Relaxed structures from a DFT study of the hcp Ru(0001) / 12 atomic planes of O-terminated rutile RuO2(100) / hcp Ru(0001) junction

They can include metastable forms and reference structures, such as a clean host or a free molecule. Learned potentials proposed many of the starting structures, and made any amorphous part.

The stack (O40Ru139), relaxed in r2SCAN under constraints:
179
Lattice="4.6161 0 0 0 15.9942 0 0 0 42" pbc="T T F"
Ru 1.539 0 6.5
Ru 3.847 1.333 6.5
Ru 1.539 2.666 6.5
Ru 3.847 3.999 6.5
Ru 1.539 5.331 6.5
Ru 3.847 6.664 6.5
Ru 1.539 7.997 6.5
Ru 3.847 9.33 6.5
Ru 1.539 10.663 6.5
Ru 3.847 11.996 6.5
Ru 1.539 13.329 6.5
Ru 3.847 14.661 6.5
Ru 0 0 8.648
Ru 2.308 1.333 8.648
Ru 0 2.666 8.648
Ru 2.308 3.999 8.648
Ru 0 5.331 8.648
Ru 2.308 6.664 8.648
Ru 0 7.997 8.648
Ru 2.308 9.33 8.648
Ru 0 10.663 8.648
Ru 2.308 11.996 8.648
Ru 0 13.329 8.648
Ru 2.308 14.661 8.648
Ru 1.534 -0.001 10.813
Ru 3.841 1.328 10.774
Ru 1.534 2.654 10.789
Ru 3.844 3.983 10.793
Ru 1.542 5.318 10.793
Ru 3.847 6.657 10.783
Ru 1.543 7.996 10.798
Ru 3.847 9.336 10.784
Ru 1.542 10.673 10.793
Ru 3.846 12.01 10.794
Ru 1.533 13.338 10.789
Ru 3.844 14.666 10.776
Ru 2.297 1.306 12.936
Ru 0.02 2.651 12.95
Ru 0.01 5.333 12.931
Ru 2.289 6.657 12.944
Ru 0.01 7.996 12.909
Ru 2.29 9.334 12.944
Ru 0.011 10.659 12.934
Ru 2.301 14.688 12.934
Ru 2.296 3.979 12.961
Ru 2.298 12.012 12.958
Ru 0.021 13.341 12.951
Ru 0.031 15.992 12.952
Ru 3.849 4.058 15.048
Ru 3.935 6.671 14.987
Ru 3.932 9.315 14.993
Ru 3.848 11.928 15.049
Ru 3.858 1.324 15.081
Ru 1.505 2.576 15.066
Ru 1.554 5.269 15.075
Ru 1.569 7.995 15.076
Ru 1.555 10.723 15.072
Ru 1.511 13.419 15.062
Ru 3.868 14.665 15.081
O 2.622 1.618 16.606
O 2.957 8.004 16.575
O 2.625 14.387 16.6
O 2.836 4.796 16.667
O 2.832 11.207 16.669
Ru 3.702 0.005 17.446
Ru 3.784 3.115 17.432
Ru 3.778 12.888 17.431
Ru 3.875 6.36 17.5
Ru 3.871 9.646 17.504
O 0.072 1.551 18.201
O 0.133 4.751 18.215
O 0.168 8.004 18.235
O 0.128 11.255 18.218
O 0.07 14.454 18.196
O 2.39 6.41 18.735
O 2.385 9.603 18.739
O 2.35 0.005 18.777
O 2.383 3.195 18.764
O 2.375 12.81 18.765
Ru 1.49 1.602 19.586
Ru 1.528 4.797 19.575
Ru 1.538 8.006 19.579
Ru 1.517 11.21 19.585
Ru 1.485 14.403 19.585
O 0.613 0.01 20.433
O 0.636 3.205 20.434
O 0.666 6.402 20.434
O 0.652 9.605 20.439
O 0.625 12.799 20.428
O 2.931 1.606 20.877
O 2.965 4.82 20.874
O 2.98 8.009 20.88
O 2.946 11.194 20.887
O 2.924 14.395 20.874
Ru 3.815 3.22 21.73
Ru 3.846 6.41 21.726
Ru 3.807 12.801 21.722
Ru 3.796 15.992 21.72
Ru 3.829 9.598 21.751
O 0.078 11.203 22.546
O 0.057 14.4 22.531
O 0.05 1.607 22.552
O 0.066 4.815 22.597
O 0.07 7.991 22.619
O 2.416 6.448 23.048
O 2.424 3.175 23.058
O 2.444 9.63 23.117
O 2.393 12.824 23.105
O 2.389 15.956 23.094
Ru 1.5 1.559 23.816
Ru 1.542 4.855 23.811
Ru 1.53 7.994 23.884
Ru 1.485 11.249 23.86
Ru 1.434 14.385 23.87
O 0.395 0.059 24.667
O 0.632 3.178 24.701
O 0.517 9.614 24.679
O 0.328 12.75 24.689
O 3.137 4.982 25.123
Ru 1.601 10.315 26.242
Ru 1.595 12.976 26.216
Ru 1.593 15.643 26.221
Ru 3.885 0.945 26.32
Ru 1.602 2.292 26.275
Ru 3.973 3.578 26.286
Ru 3.992 6.406 26.27
Ru 1.59 7.662 26.329
Ru 3.932 8.992 26.298
Ru 3.85 11.681 26.322
Ru 1.604 5.01 26.394
Ru 3.818 14.306 26.355
Ru 0.836 0.999 28.432
Ru 3.141 2.317 28.375
Ru 0.817 6.318 28.434
Ru 3.149 7.651 28.397
Ru 3.143 10.312 28.378
Ru 0.84 11.631 28.405
Ru 3.148 12.977 28.399
Ru 0.848 14.316 28.388
Ru 3.147 15.644 28.397
Ru 0.82 3.658 28.451
Ru 3.159 4.988 28.471
Ru 0.824 8.972 28.457
Ru 1.608 12.977 30.541
Ru 1.609 15.648 30.548
Ru 3.906 0.989 30.591
Ru 1.615 2.315 30.576
Ru 3.916 3.645 30.596
Ru 1.618 4.983 30.607
Ru 3.919 6.319 30.592
Ru 1.614 7.648 30.584
Ru 3.906 8.979 30.588
Ru 1.614 10.313 30.558
Ru 3.905 11.64 30.582
Ru 3.906 14.312 30.577
Ru 0.835 0.983 32.719
Ru 3.143 2.316 32.719
Ru 0.835 3.649 32.719
Ru 3.143 4.982 32.719
Ru 0.835 6.315 32.719
Ru 3.143 7.647 32.719
Ru 0.835 8.98 32.719
Ru 3.143 10.313 32.719
Ru 0.835 11.646 32.719
Ru 3.143 12.979 32.719
Ru 0.835 14.312 32.719
Ru 3.143 15.645 32.719
Ru 3.912 0.983 34.867
Ru 1.604 2.316 34.867
Ru 3.912 3.649 34.867
Ru 1.604 4.982 34.867
Ru 3.912 6.315 34.867
Ru 1.604 7.647 34.867
Ru 3.912 8.98 34.867
Ru 1.604 10.313 34.867
Ru 3.912 11.646 34.867
Ru 1.604 12.979 34.867
Ru 3.912 14.312 34.867
Ru 1.604 15.645 34.867

The stack (O40Ru140, net moment 0.6 μB), relaxed in r2SCAN under constraints:
180
Lattice="4.6161 0 0 0 15.9942 0 0 0 42" pbc="T T F"
Ru 1.539 0 6.5
Ru 3.847 1.333 6.5
Ru 1.539 2.666 6.5
Ru 3.847 3.999 6.5
Ru 1.539 5.331 6.5
Ru 3.847 6.664 6.5
Ru 1.539 7.997 6.5
Ru 3.847 9.33 6.5
Ru 1.539 10.663 6.5
Ru 3.847 11.996 6.5
Ru 1.539 13.329 6.5
Ru 3.847 14.661 6.5
Ru 0 0 8.648
Ru 2.308 1.333 8.648
Ru 0 2.666 8.648
Ru 2.308 3.999 8.648
Ru 0 5.331 8.648
Ru 2.308 6.664 8.648
Ru 0 7.997 8.648
Ru 2.308 9.33 8.648
Ru 0 10.663 8.648
Ru 2.308 11.996 8.648
Ru 0 13.329 8.648
Ru 2.308 14.661 8.648
Ru 3.83 1.33 10.79
Ru 1.538 2.666 10.761
Ru 3.83 4 10.79
Ru 1.54 5.335 10.762
Ru 3.835 6.663 10.805
Ru 1.545 7.994 10.781
Ru 3.844 9.325 10.822
Ru 1.546 10.663 10.786
Ru 3.843 11.997 10.822
Ru 1.546 13.332 10.781
Ru 3.835 14.661 10.807
Ru 1.54 15.992 10.763
Ru 0.008 0.01 12.915
Ru 2.31 1.323 12.945
Ru 0.015 2.663 12.882
Ru 2.31 4.008 12.944
Ru 0.009 5.316 12.915
Ru 2.311 6.665 12.978
Ru 0.002 7.978 12.956
Ru 2.307 9.328 12.964
Ru 4.609 10.661 12.975
Ru 2.307 11.995 12.965
Ru 0.001 13.343 12.955
Ru 2.31 14.658 12.979
Ru 3.788 1.334 15.018
Ru 1.57 2.665 15.026
Ru 3.788 3.985 15.015
Ru 1.603 8.029 15.042
Ru 1.643 10.66 15.007
Ru 1.602 13.292 15.042
Ru 1.557 5.349 15.069
Ru 3.846 6.645 15.109
Ru 3.871 9.323 15.146
Ru 3.846 14.672 15.111
Ru 1.555 15.973 15.068
Ru 3.868 11.998 15.151
O 0.13 2.654 16.458
O 0.3 5.888 16.672
O 0.49 9.017 16.682
O 0.494 12.293 16.683
O 0.303 15.419 16.676
Ru 3.862 0.993 17.503
Ru 3.862 4.314 17.5
Ru 3.951 7.53 17.508
Ru 4 10.655 17.489
Ru 3.948 13.777 17.508
O 2.949 2.654 18.215
O 2.998 5.901 18.247
O 3.034 9.096 18.255
O 3.031 12.213 18.258
O 2.994 15.402 18.25
O 0.725 1.058 18.748
O 0.729 4.255 18.743
O 0.739 7.465 18.816
O 0.741 10.652 18.842
O 0.732 13.84 18.821
Ru 1.585 2.656 19.585
Ru 1.601 5.858 19.607
Ru 1.619 9.062 19.646
Ru 1.613 12.243 19.647
Ru 1.59 15.447 19.615
O 2.469 4.243 20.44
O 2.465 1.063 20.453
O 2.489 7.45 20.469
O 2.498 10.654 20.504
O 2.474 13.855 20.487
O 0.155 2.658 20.902
O 0.17 5.854 20.91
O 0.188 9.051 20.945
O 0.173 12.25 20.945
O 0.154 15.444 20.917
Ru 3.899 1.046 21.768
Ru 3.901 4.256 21.752
Ru 3.919 7.444 21.767
Ru 3.929 10.657 21.81
Ru 3.905 13.852 21.776
O 3.035 2.651 22.581
O 3.033 5.847 22.567
O 3.05 9.047 22.602
O 3.048 15.445 22.639
O 3.076 12.269 22.685
O 0.673 1.091 23.092
O 0.695 4.3 23.13
O 0.717 13.806 23.106
O 0.717 7.431 23.159
O 0.692 10.616 23.181
Ru 1.592 2.707 23.85
Ru 1.661 5.866 23.914
Ru 1.643 8.997 23.915
Ru 1.604 12.258 23.934
Ru 1.571 15.414 23.855
O 2.471 1.101 24.739
O 2.698 4.198 24.701
O 2.799 7.47 24.739
O 2.619 10.638 24.726
O 4.592 15.295 25.165
Ru 3.753 0.708 26.324
Ru 1.508 1.993 26.317
Ru 1.517 4.639 26.259
Ru 1.513 7.306 26.256
Ru 1.515 9.965 26.285
Ru 3.8 11.289 26.343
Ru 3.736 13.873 26.312
Ru 3.838 3.341 26.356
Ru 3.908 5.98 26.388
Ru 3.883 8.604 26.369
Ru 1.523 12.616 26.367
Ru 1.507 15.269 26.435
Ru 4.584 1.97 28.411
Ru 4.579 4.636 28.431
Ru 2.264 5.962 28.428
Ru 4.578 7.301 28.439
Ru 2.271 8.648 28.444
Ru 4.583 9.967 28.419
Ru 4.577 12.629 28.438
Ru 2.29 0.627 28.489
Ru 2.274 3.286 28.471
Ru 2.287 11.309 28.496
Ru 2.294 13.961 28.474
Ru 4.567 15.292 28.51
Ru 3.809 0.64 30.633
Ru 1.493 1.97 30.613
Ru 3.818 3.296 30.628
Ru 1.498 4.63 30.585
Ru 3.819 5.965 30.615
Ru 1.501 7.301 30.579
Ru 3.82 8.638 30.619
Ru 1.495 9.966 30.597
Ru 3.82 11.3 30.626
Ru 1.495 12.631 30.622
Ru 3.806 13.96 30.63
Ru 1.49 15.296 30.645
Ru 2.273 0.635 32.755
Ru 4.581 1.968 32.755
Ru 2.273 3.3 32.755
Ru 4.581 4.633 32.755
Ru 2.273 5.966 32.755
Ru 4.581 7.299 32.755
Ru 2.273 8.632 32.755
Ru 4.581 9.965 32.755
Ru 2.273 11.298 32.755
Ru 4.581 12.63 32.755
Ru 2.273 13.963 32.755
Ru 4.581 15.296 32.755
Ru 3.811 0.635 34.903
Ru 1.503 1.968 34.903
Ru 3.811 3.3 34.903
Ru 1.503 4.633 34.903
Ru 3.811 5.966 34.903
Ru 1.503 7.299 34.903
Ru 3.811 8.632 34.903
Ru 1.503 9.965 34.903
Ru 3.811 11.298 34.903
Ru 1.503 12.63 34.903
Ru 3.811 13.963 34.903
Ru 1.503 15.296 34.903

The stack (O40Ru140, net moment 0.5 μB), relaxed in r2SCAN under constraints:
180
Lattice="4.6161 0 0 0 15.9942 0 0 0 42" pbc="T T F"
Ru 1.539 0 6.5
Ru 3.847 1.333 6.5
Ru 1.539 2.666 6.5
Ru 3.847 3.999 6.5
Ru 1.539 5.331 6.5
Ru 3.847 6.664 6.5
Ru 1.539 7.997 6.5
Ru 3.847 9.33 6.5
Ru 1.539 10.663 6.5
Ru 3.847 11.996 6.5
Ru 1.539 13.329 6.5
Ru 3.847 14.661 6.5
Ru 0 0 8.648
Ru 2.308 1.333 8.648
Ru 0 2.666 8.648
Ru 2.308 3.999 8.648
Ru 0 5.331 8.648
Ru 2.308 6.664 8.648
Ru 0 7.997 8.648
Ru 2.308 9.33 8.648
Ru 0 10.663 8.648
Ru 2.308 11.996 8.648
Ru 0 13.329 8.648
Ru 2.308 14.661 8.648
Ru 3.845 1.326 10.786
Ru 1.543 2.657 10.795
Ru 3.851 3.993 10.786
Ru 1.547 5.33 10.801
Ru 3.852 6.671 10.787
Ru 1.543 8.004 10.797
Ru 3.846 9.338 10.787
Ru 1.53 10.666 10.793
Ru 3.838 11.998 10.776
Ru 1.523 13.328 10.795
Ru 3.838 14.661 10.775
Ru 1.53 15.99 10.792
Ru 0.009 0.002 12.949
Ru 0.019 2.668 12.944
Ru 0.021 5.331 12.914
Ru 2.299 6.665 12.95
Ru 0.019 7.994 12.947
Ru 0.009 10.661 12.95
Ru 2.305 11.993 12.942
Ru 2.305 14.662 12.944
Ru 2.3 1.325 12.963
Ru 2.299 3.996 12.95
Ru 2.299 9.335 12.961
Ru 4.615 13.329 12.958
Ru 3.944 4.012 14.989
Ru 3.943 6.645 14.992
Ru 1.462 13.324 15.013
Ru 3.872 1.388 15.064
Ru 1.572 2.647 15.102
Ru 1.587 5.333 15.093
Ru 1.573 8.016 15.104
Ru 3.871 9.272 15.065
Ru 1.517 10.688 15.071
Ru 3.872 11.966 15.111
Ru 3.875 14.691 15.114
Ru 1.511 15.966 15.071
O 2.993 5.334 16.59
O 2.885 2.142 16.685
O 2.89 8.519 16.689
O 2.695 11.648 16.666
O 2.689 14.994 16.662
Ru 3.864 0.477 17.469
Ru 3.944 3.696 17.501
Ru 3.943 6.963 17.508
Ru 3.863 10.178 17.481
Ru 3.792 13.323 17.458
O 0.21 2.091 18.227
O 0.247 5.331 18.239
O 0.21 8.565 18.244
O 0.151 11.764 18.225
O 0.149 14.883 18.218
O 2.459 0.524 18.796
O 2.47 3.742 18.76
O 2.472 6.929 18.767
O 2.46 10.13 18.807
O 2.435 13.319 18.809
Ru 1.6 2.13 19.609
Ru 1.614 5.335 19.594
Ru 1.601 8.534 19.613
Ru 1.565 11.726 19.624
Ru 1.563 14.916 19.612
O 0.699 0.537 20.451
O 0.729 3.726 20.454
O 0.734 6.924 20.462
O 0.699 10.118 20.473
O 0.679 13.32 20.46
O 3.027 2.132 20.914
O 3.047 5.342 20.914
O 3.033 8.528 20.927
O 2.993 11.712 20.93
O 2.993 14.923 20.911
Ru 3.887 0.521 21.753
Ru 3.908 3.742 21.773
Ru 3.919 6.928 21.77
Ru 3.885 10.113 21.79
Ru 3.872 13.323 21.763
O 0.147 2.131 22.589
O 0.152 5.337 22.634
O 0.139 11.722 22.589
O 0.14 14.919 22.566
O 0.132 8.508 22.666
O 2.48 0.478 23.138
O 2.517 3.691 23.101
O 2.489 6.971 23.099
O 2.505 10.154 23.172
O 2.463 13.342 23.151
Ru 1.59 2.077 23.856
Ru 1.624 5.372 23.853
Ru 1.596 8.513 23.932
Ru 1.546 11.77 23.905
Ru 1.51 14.906 23.911
O 0.481 0.585 24.706
O 0.718 3.694 24.743
O 0.578 10.132 24.724
O 0.392 13.282 24.733
O 3.213 5.491 25.169
Ru 1.669 0.156 26.264
Ru 1.678 2.8 26.318
Ru 4.05 4.084 26.328
Ru 4.068 6.915 26.313
Ru 4.004 9.499 26.342
Ru 1.672 10.823 26.283
Ru 1.67 13.483 26.255
Ru 3.963 1.452 26.36
Ru 1.679 5.518 26.438
Ru 1.664 8.17 26.37
Ru 3.921 12.187 26.368
Ru 3.894 14.811 26.397
Ru 3.222 0.157 28.436
Ru 3.218 2.824 28.415
Ru 3.225 8.158 28.44
Ru 3.218 10.82 28.419
Ru 0.915 12.139 28.446
Ru 3.223 13.484 28.441
Ru 0.922 14.824 28.43
Ru 0.911 1.507 28.474
Ru 0.896 4.166 28.493
Ru 3.236 5.495 28.512
Ru 0.892 6.826 28.476
Ru 0.899 9.479 28.498
Ru 1.686 0.161 30.588
Ru 3.983 1.497 30.632
Ru 1.692 2.823 30.617
Ru 3.993 4.152 30.636
Ru 1.695 5.491 30.648
Ru 3.996 6.827 30.633
Ru 1.69 8.156 30.625
Ru 3.982 9.486 30.629
Ru 1.69 10.821 30.599
Ru 3.981 12.148 30.622
Ru 1.684 13.485 30.581
Ru 3.982 14.821 30.619
Ru 3.22 0.158 32.759
Ru 0.912 1.491 32.759
Ru 3.22 2.824 32.759
Ru 0.912 4.157 32.759
Ru 3.22 5.49 32.759
Ru 0.912 6.823 32.759
Ru 3.22 8.155 32.759
Ru 0.912 9.488 32.759
Ru 3.22 10.821 32.759
Ru 0.912 12.154 32.759
Ru 3.22 13.487 32.759
Ru 0.912 14.82 32.759
Ru 1.682 0.158 34.907
Ru 3.99 1.491 34.907
Ru 1.682 2.824 34.907
Ru 3.99 4.157 34.907
Ru 1.682 5.49 34.907
Ru 3.99 6.823 34.907
Ru 1.682 8.155 34.907
Ru 3.99 9.488 34.907
Ru 1.682 10.821 34.907
Ru 3.99 12.154 34.907
Ru 1.682 13.487 34.907
Ru 3.99 14.82 34.907

One of the parted halves (O40Ru80), relaxed in r2SCAN with the first 24 atoms held:
120
Lattice="4.6161 0 0 0 15.9942 0 0 0 42" pbc="T T F"
Ru 1.539 0 6.5
Ru 3.847 1.333 6.5
Ru 1.539 2.666 6.5
Ru 3.847 3.999 6.5
Ru 1.539 5.331 6.5
Ru 3.847 6.664 6.5
Ru 1.539 7.997 6.5
Ru 3.847 9.33 6.5
Ru 1.539 10.663 6.5
Ru 3.847 11.996 6.5
Ru 1.539 13.329 6.5
Ru 3.847 14.661 6.5
Ru 0 0 8.648
Ru 2.308 1.333 8.648
Ru 0 2.666 8.648
Ru 2.308 3.999 8.648
Ru 0 5.331 8.648
Ru 2.308 6.664 8.648
Ru 0 7.997 8.648
Ru 2.308 9.33 8.648
Ru 0 10.663 8.648
Ru 2.308 11.996 8.648
Ru 0 13.329 8.648
Ru 2.308 14.661 8.648
Ru 3.831 1.329 10.793
Ru 1.539 2.666 10.762
Ru 3.831 4 10.791
Ru 1.541 5.335 10.762
Ru 3.836 6.663 10.804
Ru 1.546 7.996 10.782
Ru 3.845 9.328 10.822
Ru 1.547 10.666 10.788
Ru 3.844 12 10.823
Ru 1.546 13.334 10.783
Ru 3.835 14.662 10.81
Ru 1.541 15.993 10.766
Ru 0.009 0.012 12.923
Ru 2.313 1.324 12.95
Ru 0.016 2.663 12.884
Ru 2.312 4.009 12.944
Ru 0.01 5.317 12.914
Ru 2.311 6.666 12.974
Ru 0.004 7.981 12.954
Ru 2.308 9.33 12.961
Ru 4.611 10.667 12.977
Ru 2.31 11.998 12.969
Ru 0.003 13.347 12.958
Ru 2.314 14.66 12.985
Ru 3.788 1.339 15.03
Ru 1.572 2.669 15.028
Ru 3.789 3.987 15.017
Ru 1.609 8.03 15.039
Ru 1.645 10.659 15.008
Ru 1.598 13.293 15.048
Ru 1.558 5.353 15.065
Ru 3.849 6.646 15.1
Ru 3.873 9.326 15.138
Ru 3.874 11.999 15.15
Ru 3.847 14.677 15.125
Ru 1.556 15.977 15.075
O 0.136 2.654 16.465
O 0.306 5.9 16.667
O 0.499 9.053 16.673
O 0.481 12.34 16.696
O 0.303 15.44 16.691
Ru 3.88 1.016 17.536
Ru 3.875 4.329 17.501
Ru 3.956 7.553 17.487
Ru 4.005 10.688 17.487
Ru 3.964 13.816 17.548
O 2.966 2.67 18.236
O 3.009 5.92 18.231
O 3.044 9.123 18.239
O 3.043 12.253 18.278
O 3.006 15.44 18.301
O 0.744 4.261 18.739
O 0.738 1.07 18.793
O 0.753 7.488 18.784
O 0.751 10.701 18.833
O 0.756 13.889 18.858
Ru 1.606 2.673 19.601
Ru 1.609 5.882 19.582
Ru 1.621 9.087 19.607
Ru 1.632 12.288 19.658
Ru 1.617 15.473 19.677
O 2.484 4.282 20.431
O 2.485 7.478 20.437
O 2.49 1.087 20.5
O 2.487 10.671 20.478
O 2.503 13.877 20.55
O 0.177 2.682 20.913
O 0.157 5.888 20.859
O 0.164 9.067 20.882
O 0.166 12.29 20.938
O 0.192 15.473 21.013
Ru 3.919 4.302 21.732
Ru 3.917 7.479 21.731
Ru 3.918 10.667 21.745
Ru 3.926 1.089 21.809
Ru 3.959 13.864 21.876
O 3.083 2.739 22.604
O 3.065 5.893 22.591
O 3.079 9.057 22.619
O 3.105 12.218 22.68
O 3.088 15.487 22.79
O 0.719 10.582 23.042
O 0.699 4.389 23.076
O 0.7 7.482 23.053
O 0.724 1.201 23.204
O 0.761 13.662 23.151
Ru 1.634 12.105 23.827
Ru 1.747 2.869 23.887
Ru 1.701 5.919 23.897
Ru 1.683 9.008 23.9
Ru 1.775 15.852 24.103
O 2.552 1.399 24.835
O 2.197 10.587 24.828
O 2.264 4.406 24.864
O 2.222 7.468 24.851
O 1.177 14.964 25.387

One of the parted halves (O40Ru80, net moment 4 μB), relaxed in r2SCAN with the first 24 atoms held:
120
Lattice="4.6161 0 0 0 15.9942 0 0 0 42" pbc="T T F"
Ru 1.539 0 6.5
Ru 3.847 1.333 6.5
Ru 1.539 2.666 6.5
Ru 3.847 3.999 6.5
Ru 1.539 5.331 6.5
Ru 3.847 6.664 6.5
Ru 1.539 7.997 6.5
Ru 3.847 9.33 6.5
Ru 1.539 10.663 6.5
Ru 3.847 11.996 6.5
Ru 1.539 13.329 6.5
Ru 3.847 14.661 6.5
Ru 0 0 8.648
Ru 2.308 1.333 8.648
Ru 0 2.666 8.648
Ru 2.308 3.999 8.648
Ru 0 5.331 8.648
Ru 2.308 6.664 8.648
Ru 0 7.997 8.648
Ru 2.308 9.33 8.648
Ru 0 10.663 8.648
Ru 2.308 11.996 8.648
Ru 0 13.329 8.648
Ru 2.308 14.661 8.648
Ru 3.83 1.33 10.791
Ru 1.538 2.667 10.762
Ru 3.83 4 10.791
Ru 1.54 5.335 10.764
Ru 3.835 6.662 10.807
Ru 1.544 7.994 10.783
Ru 3.844 9.326 10.823
Ru 1.545 10.665 10.787
Ru 3.843 11.998 10.822
Ru 1.545 13.333 10.782
Ru 3.834 14.661 10.808
Ru 1.54 15.992 10.764
Ru 0.008 0.01 12.916
Ru 2.31 1.324 12.946
Ru 0.015 2.664 12.882
Ru 2.31 4.01 12.948
Ru 0.008 5.317 12.919
Ru 2.31 6.666 12.98
Ru 0.001 7.979 12.959
Ru 2.306 9.329 12.964
Ru 4.608 10.663 12.977
Ru 2.307 11.995 12.968
Ru 0.002 13.344 12.956
Ru 2.311 14.659 12.982
Ru 3.789 1.337 15.015
Ru 1.567 2.667 15.027
Ru 3.788 3.987 15.023
Ru 1.604 8.03 15.042
Ru 1.642 10.659 15.008
Ru 1.599 13.291 15.046
Ru 1.556 5.352 15.071
Ru 3.845 6.647 15.113
Ru 3.87 11.995 15.149
Ru 3.846 14.674 15.117
Ru 1.554 15.976 15.069
Ru 3.868 9.322 15.151
O 0.127 2.675 16.463
O 0.302 5.907 16.678
O 0.495 9.043 16.684
O 0.482 12.319 16.689
O 0.295 15.441 16.678
Ru 3.861 1.021 17.508
Ru 3.863 4.34 17.511
Ru 3.953 7.551 17.512
Ru 4.001 10.675 17.493
Ru 3.947 13.802 17.517
O 2.95 2.684 18.229
O 2.996 5.925 18.254
O 3.033 9.117 18.26
O 3.03 12.234 18.256
O 2.993 15.43 18.255
O 0.729 4.277 18.749
O 0.726 1.085 18.753
O 0.739 7.489 18.826
O 0.742 10.681 18.85
O 0.741 13.875 18.828
Ru 1.585 2.682 19.588
Ru 1.596 5.881 19.624
Ru 1.598 15.481 19.617
Ru 1.622 9.083 19.653
Ru 1.62 12.276 19.657
O 2.466 1.082 20.457
O 2.467 4.27 20.46
O 2.495 7.474 20.491
O 2.509 10.68 20.508
O 2.494 13.874 20.489
O 0.147 2.684 20.907
O 0.16 5.867 20.926
O 0.157 15.491 20.936
O 0.189 9.069 20.958
O 0.188 12.287 20.962
Ru 3.898 1.081 21.778
Ru 3.901 4.265 21.771
Ru 3.921 7.468 21.799
Ru 3.932 10.674 21.815
Ru 3.921 13.882 21.812
O 3.043 2.667 22.637
O 3.053 15.466 22.648
O 3.065 5.873 22.656
O 3.088 9.077 22.678
O 3.083 12.276 22.679
O 0.686 1.109 23.125
O 0.69 4.277 23.12
O 0.726 10.67 23.149
O 0.704 7.457 23.15
O 0.698 13.887 23.163
Ru 1.69 5.865 23.939
Ru 1.676 2.669 23.961
Ru 1.713 9.074 23.951
Ru 1.709 12.274 23.959
Ru 1.692 15.472 23.96
O 2.224 1.08 24.885
O 2.237 4.243 24.871
O 2.312 7.439 24.851
O 2.3 10.677 24.878
O 2.321 13.895 24.859

One of the parted halves (Ru60), relaxed in r2SCAN with the first 24 atoms held:
60
Lattice="4.6161 0 0 0 15.9942 0 0 0 42" pbc="T T F"
Ru 2.273 0.635 32.755
Ru 4.581 1.968 32.755
Ru 2.273 3.3 32.755
Ru 4.581 4.633 32.755
Ru 2.273 5.966 32.755
Ru 4.581 7.299 32.755
Ru 2.273 8.632 32.755
Ru 4.581 9.965 32.755
Ru 2.273 11.298 32.755
Ru 4.581 12.63 32.755
Ru 2.273 13.963 32.755
Ru 4.581 15.296 32.755
Ru 3.811 0.635 34.903
Ru 1.503 1.968 34.903
Ru 3.811 3.3 34.903
Ru 1.503 4.633 34.903
Ru 3.811 5.966 34.903
Ru 1.503 7.299 34.903
Ru 3.811 8.632 34.903
Ru 1.503 9.965 34.903
Ru 3.811 11.298 34.903
Ru 1.503 12.63 34.903
Ru 3.811 13.963 34.903
Ru 1.503 15.296 34.903
Ru 3.81 0.631 26.373
Ru 1.503 1.964 26.373
Ru 3.81 3.297 26.373
Ru 1.503 4.631 26.374
Ru 3.811 5.961 26.373
Ru 1.502 7.296 26.374
Ru 3.811 8.628 26.373
Ru 1.503 9.961 26.373
Ru 3.811 11.294 26.373
Ru 1.502 12.626 26.374
Ru 3.81 13.96 26.373
Ru 1.503 15.292 26.374
Ru 2.272 0.634 28.447
Ru 4.58 1.967 28.448
Ru 2.273 3.3 28.447
Ru 4.58 4.633 28.448
Ru 2.272 5.965 28.447
Ru 4.58 7.298 28.447
Ru 2.272 8.631 28.447
Ru 4.58 9.964 28.447
Ru 2.273 11.297 28.448
Ru 4.581 12.63 28.448
Ru 2.272 13.963 28.447
Ru 4.58 15.295 28.448
Ru 3.808 0.635 30.609
Ru 1.5 1.968 30.609
Ru 3.809 3.3 30.609
Ru 1.5 4.633 30.609
Ru 3.809 5.966 30.609
Ru 1.5 7.299 30.609
Ru 3.809 8.632 30.609
Ru 1.5 9.965 30.609
Ru 3.809 11.297 30.609
Ru 1.501 12.63 30.609
Ru 3.808 13.963 30.609
Ru 1.501 15.296 30.609
